Relaxed surfaces of MgTeCaSrO6 (Pc)

Miller indices refer to the conventional cell with roughly a = 5.5 Å, b = 5.6 Å, c = 9.6 Å, beta = 125.2°. A slab's termination, or an adsorbate's site, needn't be the most stable one. Unless it was free, the lattice is the bulk crystal's, which may come from another functional.

A (001) slab (4 Ca, 4 Mg, 24 O, 4 Sr and 4 Te atoms), relaxed in r2SCAN with the first 15 atoms held:
40
Lattice="5.5377 0 0 0 5.5794 0 0 0 29.5056" pbc="T T F"
Te 5.531 1.388 11.941
Mg 2.759 4.202 11.933
O 1.172 2.885 12.209
O 1.531 0.268 12.25
O 5.089 1.326 13.817
Ca 2.707 1.631 13.881
Sr 0.014 4.311 13.894
O 3.083 4.065 13.971
O 1.666 0.164 15.534
O 1.277 2.991 15.617
Mg 5.526 1.377 15.85
Te 2.76 4.192 15.858
O 3.939 2.695 16.126
O 4.298 5.312 16.167
O 2.318 4.253 17.734
O 1.653 0.074 7.706
O 1.327 2.952 7.831
Mg 0.059 1.326 8.021
Te 2.714 4.174 8.132
O 4.01 2.772 8.248
O 4.221 5.364 8.325
Sr 2.796 1.297 9.929
Ca 5.467 3.962 9.904
O 0.312 1.505 10.033
O 2.326 4.232 9.967
O 4.44 5.418 11.6
O 4.052 2.587 11.677
Sr 2.772 1.262 17.788
Ca 5.477 3.943 17.812
O 0.288 1.495 17.885
O 3.998 2.543 19.537
O 4.464 5.385 19.505
Te 5.534 1.391 19.779
Mg 2.727 4.245 19.855
O 1.089 2.958 19.984
O 1.567 0.334 20.062
Ca 2.815 1.799 21.495
O 5.164 1.36 21.674
Sr 5.389 4.29 21.693
O 3.008 3.956 21.853

A (001) slab (4 Ca, 4 Mg, 24 O, 4 Sr and 4 Te atoms), relaxed in r2SCAN with the first 15 atoms held:
40
Lattice="5.5377 0 0 0 5.5794 0 0 0 29.5025" pbc="T T F"
O 0.317 1.515 11.772
O 4.437 5.415 13.335
O 4.048 2.588 13.418
Te 5.531 1.388 13.659
Mg 2.759 4.202 13.651
O 1.172 2.885 13.926
O 1.531 0.268 13.968
O 5.089 1.326 15.534
Ca 2.707 1.631 15.598
Sr 0.014 4.311 15.612
O 3.083 4.065 15.689
O 1.666 0.164 17.252
O 1.277 2.991 17.335
Mg 5.526 1.377 17.568
Te 2.76 4.192 17.576
O 5.124 1.27 7.68
O 3.007 4.045 7.832
Sr 5.509 4.44 7.814
Ca 3.001 1.593 8.02
O 1.699 0.21 9.435
O 1.176 3.098 9.55
Mg 0.02 1.412 9.659
Te 2.732 4.197 9.742
O 3.862 2.648 9.99
O 4.308 5.278 10.015
O 2.336 4.267 11.625
Sr 2.785 1.251 11.737
Ca 5.483 3.943 11.683
O 3.926 2.689 17.846
O 4.293 5.308 17.902
O 0.272 1.461 19.542
O 2.331 4.244 19.468
Sr 2.776 1.289 19.566
Ca 5.47 4.013 19.63
O 4.301 5.516 21.248
O 4.086 2.617 21.296
Te 0.014 1.38 21.388
Mg 2.68 4.16 21.49
O 1.411 0.192 21.733
O 1.125 2.868 21.671

A (011) slab (6 Ca, 6 Mg, 36 O, 6 Sr and 6 Te atoms), relaxed in r2SCAN with the first 22 atoms held:
60
Lattice="5.5377 0 0 0.0043 9.6181 0 0 0 29.005" pbc="T T F"
Mg 2.763 2.487 12.245
Mg 5.534 7.276 12.216
O 4.441 3.448 13.05
O 3.088 0.747 13.315
Sr 2.79 5.616 13.265
O 3.947 7.816 13.449
O 1.285 8.402 13.395
Sr 0.019 0.953 13.47
O 0.321 5.695 13.51
O 1.536 3.183 13.768
Te 5.535 4.085 14.501
Te 2.769 8.902 14.513
O 4.052 4.978 15.339
Ca 5.483 7.181 15.44
O 5.093 2.521 15.539
O 1.67 0.448 15.589
O 4.307 9.3 15.605
O 2.326 7.41 15.651
Ca 2.712 2.646 15.825
O 1.176 4.735 15.876
Mg 5.53 0.894 16.76
Mg 2.763 5.724 16.789
Mg 2.825 8.84 8.227
O 4.18 0.435 8.44
O 3.119 7.093 8.696
Sr 2.761 2.618 8.803
O 0.373 2.383 8.97
O 4.035 4.608 9.007
O 1.312 5.052 8.953
Sr 0.017 7.045 9.006
O 1.22 9.342 8.954
Te 5.451 0.82 9.87
Te 2.781 5.636 9.957
Ca 5.497 3.942 10.737
O 4.055 1.768 10.801
O 4.967 8.844 10.848
O 1.675 6.855 11.014
O 4.289 6.119 11.079
O 1.222 1.263 11.247
O 2.345 4.158 11.159
Ca 2.684 8.994 11.397
O 4.365 6.64 17.633
O 3.108 3.988 17.948
Sr 5.521 4.156 17.864
Sr 2.765 8.906 17.89
O 3.948 1.449 18.024
O 1.294 2.081 17.955
O 0.299 8.881 17.978
O 1.436 6.338 18.195
Te 5.519 7.284 19.046
Te 2.784 2.519 19.169
Ca 5.517 0.61 19.895
O 4.071 8.164 19.869
O 5.029 5.654 20.067
Ca 2.756 6.16 20.054
O 2.21 1.097 20.214
O 4.437 2.74 20.219
O 1.875 3.885 20.272
O 1.213 7.869 20.323
Mg 0.083 4.044 20.833

A (10-1) slab (4 Ca, 4 Mg, 24 O, 4 Sr and 4 Te atoms), relaxed in r2SCAN with the first 16 atoms held:
40
Lattice="5.5794 0 0 0 7.8345 0 0 0 26.7282" pbc="T T F"
O 4.253 1.878 11.511
Mg 4.202 3.911 11.949
Ca 1.631 5.859 11.898
Te 4.192 0.002 11.952
Sr 1.269 1.955 11.975
O 4.065 5.949 12.275
O 2.695 0.269 13.131
O 2.588 3.677 13.238
O 5.312 0.31 13.49
O 5.415 3.594 13.627
O 1.326 5.793 14.28
Ca 3.948 1.94 14.667
Te 1.388 3.917 14.721
Sr 4.311 5.871 14.743
Mg 1.377 7.827 14.718
O 1.515 2.03 15.043
O 2.722 3.784 7.863
O 5.386 3.671 8.111
Sr 4.149 5.624 8.905
O 1.287 5.914 8.873
Te 1.352 3.935 9.107
Ca 3.935 2.312 9.218
O 1.49 1.934 9.428
Mg 1.426 7.787 9.48
O 3.161 7.576 10.333
O 2.841 4.147 10.42
O 0.244 4.155 10.706
O 0.22 7.547 10.947
O 2.972 4.058 15.788
O 2.96 7.696 16.045
O 0.057 7.533 16.234
O 0.42 4.251 16.363
O 4.309 1.951 17.225
Mg 4.262 3.95 17.188
Sr 1.351 1.758 17.517
Ca 1.484 6.304 17.643
Te 4.211 7.776 17.579
O 3.973 5.816 17.705
O 2.725 0.16 18.671
O 0.052 0 18.772

A (11-1) slab (6 Ca, 6 Mg, 36 O, 6 Sr and 6 Te atoms), relaxed in r2SCAN with the first 20 atoms held:
60
Lattice="7.8345 0 0 -0.0031 7.861 0 0 0 25.7523" pbc="T T F"
Ca 1.94 1.061 11.63
O 4.184 2.684 11.756
Sr 1.952 4.967 11.762
O 0.307 7.125 11.756
Sr 5.871 0.857 11.94
O 7.593 2.683 11.907
O 3.591 7.147 11.926
Ca 5.855 4.656 11.964
O 5.79 6.55 13.439
O 1.874 2.522 13.536
O 0.266 4.769 13.588
O 3.674 4.92 13.588
Te -0.001 2.876 13.806
Mg 3.908 2.867 13.811
Te 3.914 6.817 13.795
Mg 7.824 6.822 13.786
O 5.946 3.193 13.945
O 4.226 0.834 14.098
O 7.51 1.004 14.122
O 2.027 6.954 14.114
O 0.355 3.169 7.778
O 4.251 6.756 7.791
Sr 1.848 1.161 7.861
O 3.676 3.144 7.948
Sr 5.865 4.843 8.005
O 7.599 6.778 7.958
Ca 1.891 4.714 8.082
Ca 5.663 0.547 8.157
O 5.801 2.57 9.518
O 1.871 6.454 9.631
O 0.345 0.88 9.715
O 3.614 1.01 9.659
Mg 7.8 2.906 9.77
Mg 3.882 6.793 9.798
Te 3.949 2.892 9.853
Te 0.007 6.853 9.875
O 2.052 3.136 10.097
O 4.267 4.773 10.111
O 7.506 4.969 10.129
O 5.954 7.153 10.066
Ca 1.929 4.994 15.596
O 0.309 3.152 15.702
O 4.151 6.571 15.697
Sr 1.945 0.979 15.765
O 3.55 3.185 15.786
O 7.631 6.569 15.76
Sr 5.871 4.776 15.895
Ca 5.842 0.769 15.988
O 5.785 2.724 17.409
O 0.089 0.803 17.528
O 3.87 0.985 17.455
O 1.879 6.669 17.468
Te 3.869 2.896 17.614
Te 7.818 6.762 17.609
Mg 0.072 2.903 17.725
Mg 3.914 6.74 17.716
O 5.957 6.972 17.831
O 4.12 4.712 17.981
O 7.7 4.931 17.965
O 2.076 2.864 18.101

A (10-2) slab (12 Ca, 12 Mg, 72 O, 12 Sr and 12 Te atoms), relaxed in r2SCAN with the first 44 atoms held:
120
Lattice="9.5915 0 0 0 11.1588 0 0 0 28.9698" pbc="T T F"
Mg 7.985 1.377 12.223
Mg 3.189 4.202 12.223
Mg 7.985 6.956 12.223
Mg 3.189 9.782 12.223
O 6.071 1.326 13.04
O 1.276 4.253 13.04
O 6.071 6.906 13.04
O 1.276 9.833 13.04
Sr 1.606 1.269 13.373
O 3.742 2.588 13.41
O 8.538 2.991 13.41
Sr 6.402 4.311 13.373
Sr 1.606 6.848 13.373
O 3.742 8.168 13.41
O 8.538 8.57 13.41
Sr 6.402 9.89 13.373
O 8.695 0.164 13.776
O 3.899 5.415 13.776
O 8.695 5.743 13.776
O 3.899 10.995 13.776
Te 4.795 1.388 14.483
Te 9.59 4.192 14.483
Te 4.795 6.967 14.483
Te 9.59 9.771 14.483
O 0.897 2.695 15.291
O 5.693 2.885 15.291
O 0.897 8.274 15.291
O 5.693 8.464 15.291
O 5.934 0.268 15.561
Ca 7.945 1.631 15.581
Ca 3.149 3.948 15.581
O 1.139 5.312 15.561
O 5.934 5.847 15.561
Ca 7.945 7.211 15.581
Ca 3.149 9.527 15.581
O 1.139 10.891 15.561
O 3.44 1.515 15.836
O 8.235 4.065 15.836
O 3.44 7.094 15.836
O 8.235 9.644 15.836
Mg 1.588 1.377 16.747
Mg 6.384 4.202 16.747
Mg 1.588 6.956 16.747
Mg 6.384 9.782 16.747
Mg 4.644 1.444 8.193
Mg 9.44 9.714 8.193
O 2.852 1.044 8.352
O 7.648 10.115 8.352
O 7.773 4.043 8.727
O 2.978 7.116 8.727
O 0.657 2.571 8.847
O 5.216 3.066 8.816
O 0.421 8.093 8.816
O 5.453 8.588 8.847
Sr 3.205 4.593 8.879
Sr 8.001 6.566 8.879
Sr 8.091 1.469 8.956
Sr 3.295 9.69 8.956
O 5.525 0.209 9.244
O 0.79 5.455 9.238
O 5.585 5.704 9.238
O 0.729 10.95 9.244
Te 1.661 1.379 9.868
Te 6.457 9.78 9.868
Te 6.372 4.155 9.971
Te 1.576 7.004 9.971
O 2.631 2.867 10.641
O 7.426 8.292 10.641
O 7.079 2.571 10.828
O 2.283 8.588 10.828
Ca 9.591 3.981 10.866
Ca 4.795 7.178 10.866
O 2.774 0.268 10.988
O 7.569 10.891 10.988
O 7.534 5.253 11.097
O 2.738 5.906 11.097
O 0.273 1.524 11.242
Ca 4.752 1.656 11.206
Ca 9.548 9.502 11.206
O 5.069 9.635 11.242
O 5.001 4.084 11.309
O 0.205 7.074 11.309
O 9.294 1.556 17.527
O 4.498 9.602 17.527
O 4.477 4.309 17.667
O 9.273 6.85 17.667
Sr 9.589 4.301 17.8
Sr 4.793 6.857 17.8
Sr 4.864 1.142 17.934
O 6.903 2.596 17.898
O 2.116 3.037 17.896
O 6.912 8.122 17.896
O 2.107 8.563 17.898
Sr 0.068 10.017 17.934
O 2.466 0.123 18.165
O 7.262 11.036 18.165
O 7.035 5.467 18.495
O 2.239 5.692 18.495
Te 8.066 1.476 19.017
Te 3.27 9.683 19.017
Te 3.149 4.103 19.107
Te 7.945 7.056 19.107
O 4.04 2.561 19.742
O 8.836 8.598 19.742
O 8.556 3.171 19.854
Ca 6.147 3.637 19.878
Ca 1.351 7.522 19.878
O 3.76 7.988 19.854
O 9.337 0.482 19.962
O 4.541 10.676 19.962
Ca 1.958 1.17 20.111
Ca 6.754 9.989 20.111
O 6.69 1.322 20.284
O 4.355 5.134 20.269
O 9.151 6.024 20.269
O 1.894 9.837 20.284
O 1.853 3.775 20.519
O 6.648 7.383 20.519
Mg 0.09 4.31 20.795
Mg 4.886 6.849 20.795

A (11-3) slab (8 Ca, 8 Mg, 48 O, 8 Sr and 8 Te atoms), relaxed in r2SCAN with the first 32 atoms held:
80
Lattice="7.861 0 0 0.062 11.0961 0 0 0 26.8672" pbc="T T F"
O 3.033 0.736 11.719
Ca 2.841 3.314 11.928
Sr 6.796 3.416 12.011
Mg 0.98 0.682 12.054
Te 4.926 0.702 12.063
O 6.844 5.926 12.08
Mg 1.036 6.248 12.072
Te 4.946 6.242 12.055
O 3.068 6.675 12.05
Sr 7.006 9.09 12.137
Ca 3.208 9.098 12.163
O 6.798 0.697 12.515
O 4.637 2.252 13.172
O 5.179 7.771 13.201
O 1.38 4.618 13.319
O 1.313 10.097 13.25
O 4.67 10.564 13.498
O 4.809 5.136 13.617
O 1.217 1.97 13.668
O 0.715 7.473 13.74
O 6.993 3.52 14.494
Ca 6.801 6.097 14.703
Te 1.025 3.485 14.838
Mg 4.94 3.465 14.829
Sr 2.895 6.2 14.786
Te 1.045 9.026 14.831
Mg 4.996 9.031 14.847
O 7.028 9.458 14.825
Sr 3.043 0.778 14.912
Ca 7.106 0.785 14.938
O 2.943 8.709 14.855
O 2.897 3.48 15.29
O 1.131 4.89 8.016
O 1.151 10.409 7.98
O 0.747 1.992 8.136
O 1.054 7.511 8.139
O 6.874 9.161 9.091
Ca 7.224 0.554 9.184
Sr 2.679 0.675 9.198
Te 0.954 3.496 9.207
Te 0.99 9.024 9.204
O 2.968 3.196 9.332
Ca 7.358 6.241 9.324
Sr 2.807 6.262 9.312
O 6.843 3.887 9.36
O 2.998 8.983 9.542
Mg 4.931 3.419 9.577
Mg 5.005 8.918 9.576
O 5.318 1.71 10.449
O 5.196 7.151 10.357
O 0.846 10.462 10.55
O 1.206 4.861 10.609
O 0.81 2.252 10.741
O 0.786 7.771 10.717
O 4.582 4.658 11.025
O 5.108 10.236 10.96
O 0.742 5.054 15.902
O 1.272 10.612 15.9
O 5.193 1.86 16.118
O 5.186 7.425 16.128
O 5.17 4.795 16.34
O 4.764 10.354 16.33
O 0.659 2.376 16.364
O 0.933 8.101 16.531
Mg 0.981 6.334 17.31
Mg 1.022 0.749 17.359
O 2.973 6.184 17.355
O 2.961 1.068 17.532
Ca 3.321 8.934 17.459
O 6.934 0.396 17.627
Ca 3.471 3.446 17.628
Te 4.932 0.666 17.691
Te 4.964 6.21 17.686
Sr 6.635 8.981 17.735
Sr 6.751 3.558 17.781
O 6.957 6.236 17.885
O 4.761 7.736 18.721
O 5.07 2.178 18.762
O 4.801 4.826 18.905
O 4.73 10.371 18.877

A (110) slab (6 Ca, 6 Mg, 36 O, 6 Sr and 6 Te atoms), relaxed in r2SCAN with the first 23 atoms held:
60
Lattice="7.861 0 0 3.9041 8.7665 0 0 0 25.8137" pbc="T T F"
O 5.214 3.139 10.92
Ca 10.705 7.509 11.089
Sr 6.799 7.462 11.213
O 8.571 3.05 11.441
O 0.715 0.088 12.094
Mg 4.943 4.801 12.142
O 6.996 5.136 12.088
O 5.179 0.693 12.208
Te 8.889 4.799 12.163
O 2.9 4.368 12.301
O 9.244 6.597 12.763
Ca 3.208 2.094 13.143
Sr 7.006 2.117 13.128
O 4.812 6.476 13.348
O 6.847 8.182 13.617
O 5.181 3.672 13.87
Te 4.95 8.305 13.91
Mg 8.9 8.291 13.92
O 8.6 4.232 13.982
O 10.932 8.446 14.319
O 1.313 1.375 14.432
Ca 6.804 5.745 14.601
Sr 2.898 5.698 14.725
O 4.627 4.888 7.774
Sr 7.205 0.836 7.861
O 10.824 6.967 8.426
O 4.983 1.887 8.592
O 8.659 2.523 8.674
Te 4.873 6.462 8.675
O 6.813 6.121 8.784
O 5.207 8.302 8.833
Mg 8.804 6.633 8.852
Sr 2.968 3.569 9.247
Ca 7.096 3.825 9.657
O 8.712 8.206 9.898
O 6.898 1.012 10.243
O 9.127 5.375 10.308
Te 4.989 1.292 10.384
Mg 1.043 1.376 10.383
O 4.622 6.051 10.482
O 3.074 1.424 10.704
O 4.638 1.295 14.939
O 8.675 6.965 15.526
O 3.052 3.409 15.557
O 6.85 2.627 15.691
Mg 8.844 2.998 15.67
Te 4.988 3.056 15.684
O 5.163 7.742 15.785
O 5.305 4.878 16.152
Sr 3.14 0.469 16.715
Ca 7.272 0.682 16.75
O 8.68 4.741 17.182
Mg 5.128 6.397 17.232
O 1.304 1.878 17.351
O 4.638 2.478 17.447
Te 8.909 6.596 17.351
O 3 6.144 17.479
O 7.057 6.858 17.813
Ca 2.657 3.577 17.902
O 9.319 8.332 17.863

A (11-2) slab (6 Ca, 6 Mg, 36 O, 6 Sr and 6 Te atoms), relaxed in r2SCAN with the first 24 atoms held:
60
Lattice="7.861 0 0 -3.898 8.7637 0 0 0 25.8127" pbc="T T F"
O 4.637 1.564 11.085
O -1.017 5.395 11.214
Mg 1.036 5.703 11.308
Te 4.946 5.703 11.29
O 3.068 6.115 11.423
O 1.217 1.14 11.467
O 1.38 3.762 11.974
Sr -0.855 8.379 12.269
Ca 3.208 8.377 12.297
O 4.809 4.159 12.421
O -0.868 2.348 12.742
O -2.682 6.79 12.861
Mg 4.94 2.191 13.042
Te 1.025 2.207 13.057
O 0.715 6.338 13.278
O 2.897 2.059 13.484
O 5.211 0.218 13.644
Ca -1.06 4.727 13.756
Sr 2.895 4.798 13.867
O 0.707 0.583 14.027
O 0.736 3.326 14.599
O 2.943 7.156 14.727
Mg -2.865 7.465 14.822
Te 1.045 7.465 14.804
Te 0.968 3.94 7.701
O 2.977 4.2 7.661
Mg 4.911 3.822 7.943
O -1.072 4.497 7.919
O 1.114 7.947 8.054
O 5.137 2.024 8.544
O 0.94 2.406 8.819
Sr 2.961 6.569 8.832
Ca -0.672 6.625 8.946
O 2.977 0.441 9.335
O 1.096 5.061 9.27
Te 4.9 0.414 9.487
Mg 1.012 0.499 9.637
O 4.589 4.578 9.797
O 6.835 0.303 9.872
O -2.701 7.203 10.049
Ca 2.915 2.887 10.209
Sr -1.073 3.001 10.311
O 0.811 7.593 10.633
O -0.84 7.828 14.937
O 5.205 2.976 14.988
O 5.248 5.562 15.488
Ca 3.402 1.385 15.87
Sr 7.013 1.362 16.045
O 0.909 5.988 16.06
Mg 0.995 4.092 16.345
O 3.013 4.127 16.36
O 1.266 8.519 16.378
Te 5.046 3.982 16.677
O -3.213 8.159 16.722
O -0.87 3.919 16.911
Ca 3.136 6.451 17.01
O 1.575 0.513 17.12
Sr -1.191 6.834 17.324
O 4.799 2.345 17.504
O 4.833 5.299 18.04
